Relaxed point defects in KIn5S7 (P21/m)

Each is one defect in a periodic cell, named by the atoms that it adds and removes. Nearby atoms may have rearranged, and its site needn't be the most stable one. Unless it was free, the lattice is the bulk crystal's, which may come from another functional.

One In vacancy (In29K6S42, charge +1), loosely relaxed in r2SCAN:
77
Lattice="-9.1435 3.907 0.0348 0 11.7209 0 3.7996 3.907 -17.1979" pbc="T T T"
In -3.987 8.8 -16.558
S 0.668 8.796 -16.642
In -3.952 12.696 -16.572
S 0.67 12.76 -16.643
S 0.677 16.55 -16.649
In -3.961 16.608 -16.586
S -5.393 10.77 -15.635
S -5.378 14.644 -15.638
S -5.38 18.548 -15.626
In -0.923 14.65 -15.487
In -0.931 10.723 -15.354
In -0.94 6.845 -15.338
S -2.431 8.79 -14.606
S -2.349 12.721 -14.559
S -2.377 16.562 -14.568
S 0.54 6.879 -13.296
K -5.903 8.833 -13.261
S 0.551 10.684 -13.295
K -5.879 16.579 -13.265
K -6.063 12.68 -13.182
S 0.532 14.669 -13.223
In -0.204 12.596 -12.06
In -0.295 5.007 -12.023
S -4.12 14.602 -11.383
S -4.124 6.912 -11.35
S -4.026 10.699 -11.311
In -2.736 4.88 -10.503
In -2.69 12.705 -10.374
S 1.742 4.902 -10.174
S 1.78 12.662 -10.192
In -2.784 8.794 -10.147
S 1.89 8.785 -10.149
In -5.779 6.828 -9.343
In -5.779 10.79 -9.279
In -5.743 14.596 -9.305
S -1.243 7.005 -9.056
S -1.202 10.677 -9.018
S -1.108 14.605 -8.967
S -4.162 4.871 -8.388
S -4.106 12.699 -8.263
S -4.362 8.811 -8.19
In 0.608 4.831 -7.865
In 0.553 8.777 -7.93
In 0.553 12.697 -7.88
S -7.044 6.795 -7.038
S -7.116 10.743 -6.998
S -7.068 14.653 -7.023
In -2.607 6.86 -6.798
In -2.608 10.771 -6.757
In -2.631 14.623 -6.807
S -1.121 4.888 -6.02
S -1.123 8.813 -5.956
S -1.099 12.701 -5.936
In -4.814 6.825 -5.057
In -4.893 14.663 -5.113
In -4.808 10.751 -5.018
K 0.519 6.842 -3.952
K 0.519 2.932 -3.941
S -5.95 4.888 -3.874
S -5.946 8.777 -3.909
K 0.51 10.736 -3.924
S -5.961 12.713 -3.898
S -3.053 2.932 -2.596
S -3.059 6.838 -2.604
S -3.092 10.748 -2.628
In -4.49 4.879 -1.654
In -4.507 8.781 -1.664
In -4.503 12.705 -1.669
S -0.031 0.971 -1.506
S -0.024 4.881 -1.535
S -0.06 8.788 -1.519
In -1.462 2.945 -0.57
In -1.462 6.811 -0.564
S -6.081 10.734 -0.553
S -5.998 2.888 -0.491
S -6.015 6.867 -0.489
In -1.492 10.737 -0.548

One In vacancy (In29K6S42, charge -1), loosely relaxed in r2SCAN:
77
Lattice="-9.1435 3.907 0.0348 0 11.7209 0 3.7996 3.907 -17.1979" pbc="T T T"
S 0.689 12.752 -16.658
S 0.698 16.564 -16.657
In -3.922 8.805 -16.576
S 0.703 8.79 -16.635
In -3.921 12.708 -16.589
In -3.927 16.605 -16.606
S -5.358 14.649 -15.653
S -5.341 18.559 -15.661
S -5.352 10.766 -15.643
In -0.868 14.651 -15.464
In -0.891 6.838 -15.333
In -0.888 10.729 -15.33
S -2.396 8.782 -14.613
S -2.354 12.727 -14.615
S -2.37 16.564 -14.623
S 0.544 6.812 -13.286
K -5.974 8.807 -13.273
S 0.565 10.768 -13.298
K -5.987 16.617 -13.288
K -6.178 12.674 -13.197
S 0.55 14.658 -13.249
In -0.355 4.959 -11.977
In -0.346 12.622 -12.004
S -4.275 14.628 -11.479
S -4.161 6.958 -11.365
S -4.094 10.614 -11.348
In -2.802 4.864 -10.657
In -2.76 12.716 -10.644
S 1.729 12.663 -10.168
S 1.708 4.905 -10.149
In -2.832 8.778 -10.08
S 1.844 8.774 -10.096
In -5.8 6.805 -9.332
In -5.764 10.809 -9.289
In -5.738 14.591 -9.321
S -1.256 7.007 -8.881
S -1.205 10.596 -8.846
S -1.112 14.658 -8.797
S -4.169 4.863 -8.474
S -4.044 12.709 -8.409
S -4.436 8.802 -8.175
In 0.508 4.814 -7.866
In 0.472 8.789 -7.883
In 0.456 12.713 -7.893
S -7.054 6.783 -6.982
S -7.132 10.741 -6.971
S -7.078 14.679 -7.009
In -2.576 14.629 -6.708
In -2.545 6.866 -6.633
In -2.562 10.741 -6.63
S -1.087 4.909 -5.857
S -1.097 8.804 -5.763
S -1.086 12.676 -5.827
In -4.965 6.814 -5.257
In -4.981 14.666 -5.268
In -4.98 10.756 -5.248
K 0.582 2.929 -3.914
S -5.908 4.88 -3.899
K 0.602 6.842 -3.904
S -5.904 8.779 -3.944
K 0.598 10.749 -3.898
S -5.917 12.719 -3.926
S -2.993 2.938 -2.586
S -3.002 6.839 -2.577
S -3.009 10.759 -2.635
In -4.445 4.883 -1.67
In -4.444 8.804 -1.707
In -4.444 12.699 -1.703
S 0.011 0.98 -1.501
S 0.011 4.879 -1.524
S -0.011 8.793 -1.522
In -1.447 2.943 -0.555
In -1.446 6.822 -0.561
S -6.016 10.736 -0.581
In -1.474 10.742 -0.567
S -5.952 2.895 -0.519
S -5.95 6.858 -0.512

One In vacancy (In29K6S42, charge -3), loosely relaxed in r2SCAN:
77
Lattice="-9.1435 3.907 0.0348 0 11.7209 0 3.7996 3.907 -17.1979" pbc="T T T"
In -3.924 8.796 -16.569
S 0.682 8.797 -16.618
In -3.928 12.702 -16.583
S 0.683 12.749 -16.644
S 0.681 16.548 -16.645
In -3.936 16.599 -16.603
S -5.36 18.552 -15.654
S -5.367 10.76 -15.638
S -5.373 14.644 -15.645
In -0.875 14.638 -15.402
In -0.904 6.832 -15.317
In -0.9 10.754 -15.306
S -2.408 8.791 -14.593
S -2.399 12.727 -14.61
S -2.396 16.562 -14.632
S 0.527 6.771 -13.306
K -6.061 8.792 -13.258
S 0.518 10.793 -13.283
K -6.096 16.59 -13.293
K 2.874 8.793 -13.208
S 0.467 14.655 -13.175
In -0.365 4.996 -11.848
In -0.34 12.59 -11.83
S -4.411 6.803 -11.529
S -4.384 10.792 -11.522
S -4.316 14.634 -11.508
In -2.405 8.802 -11.008
In -2.922 4.927 -10.737
In -2.889 12.649 -10.738
S 1.698 4.901 -10.13
S 1.721 12.684 -10.114
S 1.868 8.77 -10.028
In -5.701 6.903 -9.346
In -5.682 10.752 -9.31
In -5.732 14.594 -9.304
S -1.1 6.812 -8.706
S -1.068 10.739 -8.713
S -1.075 14.667 -8.702
S -4.161 4.878 -8.483
S -4.201 8.811 -8.421
S -4.017 12.715 -8.427
In 0.446 8.777 -7.901
In 0.419 4.897 -7.814
In 0.41 12.689 -7.833
S -7.056 6.831 -6.988
S -7.061 10.744 -6.928
S -7.038 14.67 -6.934
In -2.531 10.725 -6.658
In -2.522 6.853 -6.63
In -2.512 14.625 -6.615
S -1.112 4.882 -5.666
S -1.075 8.795 -5.717
S -1.098 12.685 -5.674
In -5.006 6.846 -5.364
In -4.993 10.735 -5.34
In -4.995 14.663 -5.323
K 0.63 2.928 -3.909
S -5.867 4.898 -3.899
K 0.637 6.839 -3.912
S -5.876 8.781 -3.918
K 0.635 10.743 -3.906
S -5.872 12.702 -3.909
S -2.982 2.932 -2.553
S -2.979 10.742 -2.61
S -2.99 6.843 -2.545
In -4.448 4.882 -1.682
In -4.447 8.807 -1.708
In -4.439 12.681 -1.713
S 0.02 0.981 -1.499
S 0.014 4.873 -1.515
S -0.003 8.787 -1.523
S -6.008 10.741 -0.559
In -1.47 10.743 -0.56
S -5.959 2.9 -0.503
In -1.457 2.936 -0.536
S -5.959 6.848 -0.497
In -1.449 6.821 -0.548

One In vacancy (In29K6S42, charge -2, atomic moments summing to 0.6 μB), loosely relaxed in r2SCAN:
77
Lattice="-9.1435 3.907 0.0348 0 11.7209 0 3.7996 3.907 -17.1979" pbc="T T T"
S 0.684 16.555 -16.651
In -3.929 8.798 -16.572
S 0.682 8.789 -16.625
In -3.927 12.702 -16.587
S 0.684 12.756 -16.65
In -3.933 16.602 -16.604
S -5.369 14.646 -15.653
S -5.356 18.551 -15.654
S -5.364 10.765 -15.638
In -0.88 14.644 -15.439
In -0.899 6.831 -15.332
In -0.892 10.747 -15.323
S -2.399 8.789 -14.61
S -2.383 12.726 -14.616
S -2.389 16.563 -14.627
S 0.517 6.802 -13.288
K -6.042 8.807 -13.277
S 0.53 10.776 -13.285
K -6.054 16.598 -13.295
K 2.905 8.785 -13.228
S 0.497 14.659 -13.208
In -0.349 4.984 -11.898
In -0.332 12.605 -11.907
S -4.304 6.848 -11.482
S -4.278 10.75 -11.479
S -4.3 14.632 -11.495
In -2.855 4.878 -10.684
In -2.822 12.698 -10.686
In -2.786 8.802 -10.538
S 1.71 4.899 -10.142
S 1.853 8.777 -10.07
S 1.725 12.682 -10.149
In -5.77 6.836 -9.354
In -5.732 10.797 -9.307
In -5.739 14.592 -9.308
S -1.143 6.856 -8.741
S -1.108 10.704 -8.741
S -1.097 14.657 -8.724
S -4.175 4.874 -8.481
S -4.262 8.797 -8.39
S -4.039 12.708 -8.425
In 0.418 4.893 -7.854
In 0.46 8.779 -7.891
In 0.42 12.684 -7.863
S -7.063 6.826 -7.008
S -7.067 10.737 -6.954
S -7.045 14.671 -6.961
In -2.497 6.842 -6.595
In -2.51 10.743 -6.617
In -2.509 14.63 -6.613
S -1.078 4.882 -5.704
S -1.059 8.798 -5.721
S -1.069 12.686 -5.71
In -4.995 6.833 -5.347
In -4.98 10.741 -5.311
In -4.987 14.663 -5.316
K 0.637 2.925 -3.896
S -5.872 4.894 -3.917
K 0.645 6.838 -3.898
S -5.877 8.777 -3.939
K 0.642 10.742 -3.891
S -5.878 12.706 -3.93
S -2.982 2.934 -2.566
S -2.99 6.839 -2.566
S -2.994 10.748 -2.611
In -4.445 4.883 -1.686
In -4.446 8.797 -1.71
In -4.446 12.693 -1.711
S 0.018 0.98 -1.504
S 0.01 4.877 -1.52
S -0.007 8.786 -1.522
In -1.452 6.821 -0.557
S -6.013 10.739 -0.581
In -1.464 10.743 -0.565
S -5.964 2.905 -0.521
In -1.45 2.938 -0.546
S -5.962 6.847 -0.512

One S vacancy (In30K6S41, charge +2), loosely relaxed in r2SCAN:
77
Lattice="-9.1435 3.907 0.0348 0 11.7209 0 3.7996 3.907 -17.1979" pbc="T T T"
In -3.943 8.79 -16.685
S 0.678 8.784 -16.598
In -3.936 12.708 -16.589
S 0.669 12.725 -16.607
In -3.939 16.607 -16.585
S 0.664 16.602 -16.605
S -5.331 10.722 -15.673
S -5.37 14.654 -15.657
S -5.345 18.584 -15.672
In -0.864 6.79 -15.534
In -0.856 10.781 -15.539
In -0.909 14.642 -15.467
S -2.299 8.784 -14.637
S -2.35 12.671 -14.623
S -2.352 16.605 -14.622
K -6.046 12.68 -13.355
K -6.04 8.795 -13.326
K -6.05 16.622 -13.327
S 0.507 6.857 -13.214
S 0.508 10.721 -13.216
S 0.497 14.644 -13.187
In -0.894 8.792 -12.427
In -0.344 4.898 -11.839
In -0.375 12.671 -11.846
S -4.358 6.863 -11.476
S -4.369 14.648 -11.466
S -4.39 10.734 -11.417
In -2.884 4.913 -10.732
In -2.897 12.701 -10.671
In -2.865 8.769 -10.511
S 1.715 4.934 -10.13
S 1.718 12.613 -10.136
In -5.805 6.816 -9.348
In -5.589 10.587 -9.178
In -5.544 14.838 -9.177
S -1.103 10.643 -8.663
S -1.148 14.626 -8.709
S -1.081 6.93 -8.644
S -4.058 4.993 -8.456
S -4.236 12.699 -8.494
S -4.156 8.702 -8.366
In 0.405 4.872 -7.859
In 0.417 12.689 -7.856
In 0.331 8.793 -7.512
S -7.044 10.799 -7.068
S -7.025 14.605 -7.074
S -7.034 6.829 -7.045
In -2.446 10.753 -6.469
In -2.402 14.642 -6.493
In -2.44 6.805 -6.43
S -0.968 4.878 -5.659
S -0.975 12.679 -5.668
S -1.097 8.794 -5.454
In -4.985 6.826 -5.34
In -4.943 10.767 -5.266
In -4.901 14.64 -5.266
S -5.858 4.873 -3.977
S -5.856 8.791 -3.979
K 0.723 2.928 -3.861
S -5.868 12.707 -3.944
K 0.735 6.815 -3.809
K 0.745 10.757 -3.826
S -3.019 2.934 -2.567
S -3.002 6.849 -2.554
S -3.007 10.754 -2.574
In -4.447 4.891 -1.715
In -4.449 8.805 -1.72
In -4.451 12.691 -1.698
S -0.047 0.982 -1.573
S 0.006 4.871 -1.517
S 0.015 8.785 -1.52
In -1.428 2.932 -0.59
S -6.042 2.957 -0.575
S -6.028 6.783 -0.583
In -1.413 6.832 -0.597
S -6.017 10.726 -0.584
In -1.409 10.732 -0.61

One S vacancy (In30K6S41, charge +4), loosely relaxed in r2SCAN:
77
Lattice="-9.1435 3.907 0.0348 0 11.7209 0 3.7996 3.907 -17.1979" pbc="T T T"
In -3.925 12.685 -16.836
S 0.715 8.764 -16.684
S 0.719 16.653 -16.652
In -3.89 8.796 -16.56
In -3.905 16.66 -16.576
S 0.844 12.668 -16.341
S -5.23 10.816 -15.676
S -5.205 14.578 -15.699
S -5.318 18.588 -15.637
In -0.835 6.847 -15.464
In -0.84 10.755 -15.306
In -0.844 14.637 -15.318
S -2.291 8.779 -14.59
S -2.3 16.613 -14.603
S -2.02 12.701 -13.99
S 0.636 6.833 -13.279
K -5.796 8.894 -13.277
S 0.81 10.544 -13.292
K -5.76 12.668 -13.272
S 0.809 14.848 -13.309
K -5.674 16.525 -13.314
In 0.029 12.698 -12.399
In -0.408 4.939 -11.971
In -0.345 8.721 -11.905
S -4.256 6.825 -11.407
S -4.238 10.832 -11.309
S -4.181 14.557 -11.239
In -2.819 8.805 -10.617
In -2.799 4.898 -10.479
S 1.581 12.721 -10.25
S 1.667 4.87 -10.136
S 1.663 8.746 -10.12
In -3 12.673 -10.035
In -5.858 6.842 -9.407
In -5.862 10.675 -9.284
In -5.947 14.677 -9.288
S -1.313 10.967 -9.084
S -1.331 14.583 -8.871
S -1.201 6.845 -8.828
S -4.392 4.882 -8.362
S -4.181 8.809 -8.408
S -4.544 12.699 -8.064
In 0.302 4.887 -7.932
In 0.31 12.67 -7.885
In 0.533 8.706 -7.815
S -7.201 6.816 -7.069
S -7.27 14.693 -7.045
S -7.173 10.633 -6.915
In -2.612 10.67 -6.874
In -2.511 6.894 -6.666
In -2.67 14.616 -6.668
S -1.155 8.868 -5.883
S -1.181 4.843 -5.846
In -5.048 6.312 -5.754
S -1.28 12.633 -5.84
In -4.995 11.118 -5.512
In -4.792 14.651 -4.893
K 0.443 2.848 -4.008
K 0.444 6.902 -3.964
S -5.987 4.931 -3.87
K 0.529 10.78 -3.932
S -6 12.682 -3.831
S -3.016 2.929 -2.686
S -3.068 6.928 -2.545
S -3.045 10.707 -2.512
In -4.385 4.884 -1.721
S -0.083 4.866 -1.681
In -4.401 12.725 -1.683
S 0.048 1.023 -1.513
S 0.021 8.794 -1.497
In -4.237 8.801 -1.309
S -5.969 2.935 -0.572
In -1.423 2.933 -0.557
In -1.387 6.817 -0.581
In -1.358 10.803 -0.584
S -5.953 6.987 -0.382
S -5.941 10.564 -0.41

One S vacancy (In30K6S41, charge -2), relaxed in r2SCAN:
77
Lattice="-9.1435 3.907 0.0348 0 11.7209 0 3.7996 3.907 -17.1979" pbc="T T T"
In -3.967 16.596 -16.653
In -3.786 8.817 -16.588
In -3.864 12.668 -16.641
S 0.741 13.197 -16.6
S 0.708 5.186 -16.536
In -0.395 10.572 -15.715
S -5.294 10.73 -15.641
S -5.249 14.606 -15.562
S -5.256 18.637 -15.627
In -0.96 14.593 -15.388
In -1.018 6.621 -15.333
S -2.011 8.795 -14.629
S -2.07 12.454 -14.568
S -2.388 16.458 -14.463
K -5.959 8.794 -13.256
K -5.922 16.633 -13.264
S 0.597 6.807 -13.196
S 0.752 10.719 -13.172
K -5.885 12.655 -13.213
S 0.6 14.665 -13.211
In -0.614 12.634 -12.266
In -0.392 8.809 -11.99
In -0.323 4.855 -11.837
S -4.217 6.851 -11.434
S -4.236 10.738 -11.408
S -4.224 14.652 -11.427
In -2.787 4.89 -10.542
In -2.769 8.806 -10.524
In -2.76 12.702 -10.498
S 1.751 12.712 -10.151
S 1.741 4.877 -10.134
S 1.731 8.778 -10.143
In -5.794 14.683 -9.361
In -5.768 6.801 -9.325
In -5.762 10.761 -9.299
S -1.178 10.74 -8.753
S -1.176 6.832 -8.747
S -1.17 14.65 -8.733
S -4.172 4.895 -8.398
S -4.198 8.79 -8.41
S -4.203 12.714 -8.404
In 0.425 8.763 -7.863
In 0.429 12.71 -7.902
In 0.436 4.897 -7.834
S -7.081 6.856 -7.016
S -7.071 10.749 -7.01
S -7.09 14.646 -7.047
In -2.559 6.829 -6.599
In -2.543 10.748 -6.606
In -2.521 14.635 -6.558
S -1.095 4.89 -5.717
S -1.099 8.784 -5.742
S -1.054 12.689 -5.74
In -5.041 14.635 -5.381
In -5.015 6.884 -5.299
In -4.951 10.779 -5.227
S -5.982 4.882 -4.08
S -5.959 8.829 -3.971
S -5.961 12.73 -3.985
K 0.558 10.674 -3.871
K 0.589 2.965 -3.847
K 0.547 6.821 -3.805
S -3.058 10.853 -2.651
S -3.023 2.972 -2.596
S -3.042 6.943 -2.579
In -4.572 4.954 -1.865
In -4.449 8.885 -1.732
In -4.485 12.775 -1.701
S 0.006 0.921 -1.553
S -0.227 8.66 -1.468
S -0.273 4.895 -1.432
In -1.393 2.777 -0.622
S -6.081 6.923 -0.564
In -1.397 10.73 -0.607
S -6.054 10.809 -0.554
S -6.109 2.894 -0.479
In -1.743 6.706 -0.268

One S vacancy (In30K6S41, charge -4), relaxed in r2SCAN:
77
Lattice="-9.1435 3.907 0.0348 0 11.7209 0 3.7996 3.907 -17.1979" pbc="T T T"
In -3.893 12.643 -16.685
S 0.817 13.091 -16.73
In -3.886 8.87 -16.627
In -3.962 16.591 -16.631
S 0.501 16.571 -16.487
In -0.384 10.484 -15.86
S -5.25 14.603 -15.569
S -5.249 18.629 -15.616
S -5.144 10.767 -15.463
In -0.911 14.653 -15.476
In -1.036 6.56 -15.405
S -2.018 8.754 -14.775
S -2.035 12.529 -14.657
S -2.459 16.461 -14.42
S 0.599 6.794 -13.235
K -5.951 8.777 -13.238
S 0.723 10.705 -13.203
K -5.88 12.681 -13.181
S 0.607 14.627 -13.199
K -5.907 16.621 -13.247
In -0.719 12.608 -12.392
In -0.349 8.793 -11.976
In -0.334 4.838 -11.892
S -4.217 6.857 -11.4
S -4.236 10.727 -11.377
S -4.229 14.65 -11.369
In -2.768 4.894 -10.546
In -2.736 8.805 -10.498
In -2.712 12.696 -10.458
S 1.753 4.88 -10.167
S 1.746 8.778 -10.171
S 1.808 12.708 -10.151
In -5.775 6.798 -9.275
In -5.776 10.75 -9.289
In -5.797 14.697 -9.281
S -1.122 6.85 -8.79
S -1.201 10.748 -8.822
S -1.15 14.621 -8.838
S -4.108 4.907 -8.369
S -4.179 8.774 -8.383
S -4.198 12.711 -8.384
In 0.471 8.812 -7.861
In 0.491 12.701 -7.885
In 0.481 4.861 -7.85
S -7.083 6.851 -7.016
S -7.068 10.744 -7.022
S -7.111 14.647 -7.032
In -2.579 6.835 -6.69
In -2.589 14.644 -6.722
In -2.545 10.764 -6.647
S -1.085 4.881 -5.797
S -1.086 8.807 -5.778
S -1.067 12.709 -5.794
In -4.894 10.774 -5.143
In -4.735 6.844 -4.928
In -4.707 14.661 -4.922
S -6.004 4.899 -3.995
S -5.992 8.824 -3.957
S -6.053 12.694 -3.996
K 0.51 6.851 -3.866
K 0.51 2.969 -3.797
K 0.555 10.793 -3.838
S -3.102 2.779 -2.886
S -3.061 6.973 -2.716
S -3.128 10.819 -2.714
In -4.372 4.814 -1.656
In -4.485 8.863 -1.734
In -4.547 12.72 -1.744
S -0.222 5.004 -1.461
S -0.156 8.745 -1.522
S -0.184 1.114 -1.419
S -6.134 6.959 -0.612
S -6.098 10.716 -0.612
In -1.385 10.799 -0.615
S -6.166 14.488 -0.515
In -1.663 6.844 -0.341
In -1.781 3.205 -0.194

One S vacancy (In30K6S41, charge -1, atomic moments summing to 0.6 μB), loosely relaxed in r2SCAN:
77
Lattice="-9.1435 3.907 0.0348 0 11.7209 0 3.7996 3.907 -17.1979" pbc="T T T"
In -3.803 8.817 -16.579
In -3.874 12.679 -16.57
S 0.743 13.15 -16.615
In -3.984 16.559 -16.618
S 0.685 5.154 -16.549
In -0.427 10.572 -15.721
S -5.304 10.727 -15.622
S -5.248 18.614 -15.637
S -5.277 14.597 -15.523
In -0.94 14.597 -15.413
In -1.02 6.628 -15.324
S -2.064 8.788 -14.651
S -2.103 12.463 -14.628
S -2.416 16.461 -14.522
K -5.963 16.638 -13.25
S 0.57 6.808 -13.194
K -5.972 8.783 -13.25
S 0.707 10.72 -13.18
K -5.921 12.651 -13.187
S 0.563 14.676 -13.212
In -0.545 12.645 -12.169
In -0.369 8.809 -11.93
In -0.317 4.863 -11.79
S -4.234 6.846 -11.449
S -4.249 10.737 -11.408
S -4.242 14.651 -11.44
In -2.816 4.888 -10.581
In -2.797 8.796 -10.54
In -2.799 12.706 -10.51
S 1.731 8.775 -10.153
S 1.744 12.713 -10.157
S 1.737 4.878 -10.139
In -5.797 14.683 -9.361
In -5.764 6.801 -9.324
In -5.764 10.759 -9.291
S -1.152 6.829 -8.741
S -1.167 10.745 -8.747
S -1.167 14.65 -8.731
S -4.169 4.893 -8.424
S -4.202 8.788 -8.422
S -4.212 12.716 -8.417
In 0.415 8.772 -7.867
In 0.416 12.713 -7.897
In 0.426 4.888 -7.831
S -7.082 6.853 -7.017
S -7.085 10.752 -7.001
S -7.094 14.653 -7.042
In -2.543 6.831 -6.611
In -2.52 10.751 -6.601
In -2.507 14.641 -6.564
S -1.093 4.896 -5.712
S -1.089 8.781 -5.736
S -1.049 12.696 -5.724
In -5.034 14.626 -5.409
In -5.009 6.899 -5.327
In -4.974 10.783 -5.268
S -5.988 4.883 -4.101
S -5.923 8.832 -3.958
S -5.925 12.735 -3.963
K 0.608 2.98 -3.861
K 0.573 10.669 -3.876
K 0.576 6.82 -3.813
S -3.044 6.891 -2.564
S -3.022 10.867 -2.628
S -3.02 3.044 -2.525
In -4.634 4.972 -1.938
In -4.427 8.883 -1.734
In -4.473 12.78 -1.699
S 0.024 0.925 -1.549
S -0.184 4.894 -1.398
S -0.189 8.653 -1.448
In -1.361 2.782 -0.606
S -6.054 6.863 -0.635
In -1.389 10.725 -0.598
S -6.051 10.806 -0.557
S -6.026 2.986 -0.525
In -1.733 6.687 -0.256

One interstitial K atom (In30K7S42, charge +1), loosely relaxed in r2SCAN:
79
Lattice="-9.1435 3.907 0.0348 0 11.7209 0 3.7996 3.907 -17.1979" pbc="T T T"
In -3.785 8.76 -16.68
S 0.865 12.706 -16.654
In -3.794 12.75 -16.66
S 0.89 8.776 -16.641
In -3.767 16.603 -16.613
S 0.878 16.634 -16.587
In -0.631 10.738 -15.667
S -5.223 14.66 -15.671
S -5.222 18.559 -15.686
In -0.686 6.728 -15.556
S -5.142 10.749 -15.645
In -0.668 14.75 -15.562
S -2.096 8.667 -14.874
S -2.087 12.805 -14.874
S -2.203 16.59 -14.646
K -6.152 8.768 -13.314
K -6.186 12.737 -13.325
K -6.054 16.598 -13.32
K -2.886 10.734 -13.235
S 0.387 10.736 -13.156
S 0.486 6.838 -13.135
S 0.501 14.641 -13.142
In -0.436 4.875 -11.791
In -0.416 8.745 -11.7
In -0.409 12.731 -11.719
S -4.382 6.88 -11.441
S -4.388 14.602 -11.438
S -4.599 10.745 -11.138
In -2.972 4.884 -10.632
In -2.949 8.763 -10.373
In -2.948 12.724 -10.379
S 1.605 12.69 -10.082
S 1.59 4.871 -10.041
S 1.582 8.79 -10.042
In -5.853 6.839 -9.273
In -5.849 14.656 -9.27
In -5.943 10.733 -9.063
S -1.259 6.852 -8.648
S -1.285 10.75 -8.616
S -1.269 14.612 -8.647
S -4.292 4.886 -8.46
S -4.353 8.751 -8.282
S -4.366 12.739 -8.292
In 0.293 4.852 -7.787
In 0.289 8.805 -7.755
In 0.32 12.701 -7.756
S -7.154 6.826 -6.952
S -7.161 14.666 -6.955
S -7.205 10.741 -6.861
In -2.549 6.827 -6.464
In -2.528 10.749 -6.399
In -2.548 14.639 -6.447
S -1.101 4.875 -5.63
S -1.115 8.784 -5.591
S -1.101 12.705 -5.585
In -5.053 6.824 -5.316
In -5.051 10.746 -5.308
In -5.066 14.666 -5.339
K 0.697 2.935 -3.919
S -5.854 4.879 -3.896
K 0.671 6.83 -3.899
S -5.843 8.788 -3.906
K 0.698 10.737 -3.908
S -5.851 12.707 -3.931
S -2.838 2.936 -2.575
S -2.84 6.841 -2.599
S -2.839 10.76 -2.582
In -4.308 4.884 -1.762
In -4.313 8.797 -1.773
In -4.331 12.708 -1.786
S 0.145 0.986 -1.556
S 0.164 4.876 -1.554
S 0.183 8.777 -1.547
S -5.845 6.826 -0.659
S -5.84 2.865 -0.645
In -1.249 2.944 -0.604
In -1.271 6.844 -0.619
In -1.239 10.712 -0.644
S -5.828 10.792 -0.64

One interstitial In atom (In31K6S42, charge +1), loosely relaxed in r2SCAN:
79
Lattice="-9.1435 3.907 0.0348 0 11.7209 0 3.7996 3.907 -17.1979" pbc="T T T"
S 0.795 8.766 -16.684
In -3.834 8.863 -16.717
In -3.839 16.57 -16.694
In -3.888 12.698 -16.593
S 0.759 12.718 -16.647
S 0.751 16.615 -16.642
S -5.278 10.727 -15.67
S -5.306 14.694 -15.693
In -0.655 6.861 -15.626
S -5.271 18.576 -15.645
In -0.76 10.871 -15.544
In -0.752 14.587 -15.532
S -2.186 8.854 -14.727
S -2.208 16.592 -14.697
S -2.323 12.747 -14.639
In -3.466 6.881 -13.722
K 2.899 4.992 -13.315
K 2.928 12.636 -13.316
K -6.045 12.724 -13.326
S 0.421 6.871 -13.184
S 0.491 14.655 -13.17
S 0.478 10.777 -13.149
In -0.398 4.882 -11.797
In -0.367 8.84 -11.765
In -0.422 12.714 -11.776
S -4.36 10.736 -11.491
S -4.358 14.714 -11.482
S -4.381 6.854 -11.358
In -2.95 12.729 -10.657
In -2.853 4.825 -10.455
In -2.852 8.902 -10.48
S 1.642 4.915 -10.122
S 1.661 8.811 -10.123
S 1.648 12.726 -10.113
In -5.818 10.774 -9.311
In -5.82 14.681 -9.302
In -5.906 6.866 -9.162
S -1.237 6.868 -8.691
S -1.22 10.742 -8.715
S -1.204 14.687 -8.717
S -4.256 12.728 -8.482
S -4.286 4.904 -8.386
S -4.291 8.823 -8.408
In 0.323 4.93 -7.807
In 0.357 8.822 -7.798
In 0.339 12.695 -7.815
S -7.132 10.773 -7.001
S -7.124 14.678 -6.997
S -7.179 6.865 -6.925
In -2.564 10.753 -6.552
In -2.562 14.68 -6.572
In -2.541 6.862 -6.502
S -1.131 4.901 -5.659
S -1.121 8.82 -5.66
S -1.138 12.719 -5.698
In -5.048 6.857 -5.315
In -5.043 10.77 -5.308
In -5.009 14.663 -5.265
K 0.641 10.776 -3.963
K 0.612 2.943 -3.919
S -5.908 4.908 -3.924
K 0.632 6.846 -3.939
S -5.917 8.808 -3.931
S -5.936 12.713 -3.923
S -2.994 10.747 -2.671
S -2.995 2.93 -2.643
S -2.941 6.858 -2.607
In -4.403 4.904 -1.774
In -4.42 8.796 -1.795
In -4.425 12.692 -1.774
S 0.027 0.984 -1.568
S 0.07 8.815 -1.579
S 0.083 4.89 -1.545
S -5.985 6.843 -0.658
In -1.327 6.845 -0.659
In -1.4 10.751 -0.696
S -5.986 2.947 -0.577
In -1.39 2.959 -0.621
S -5.963 10.778 -0.602
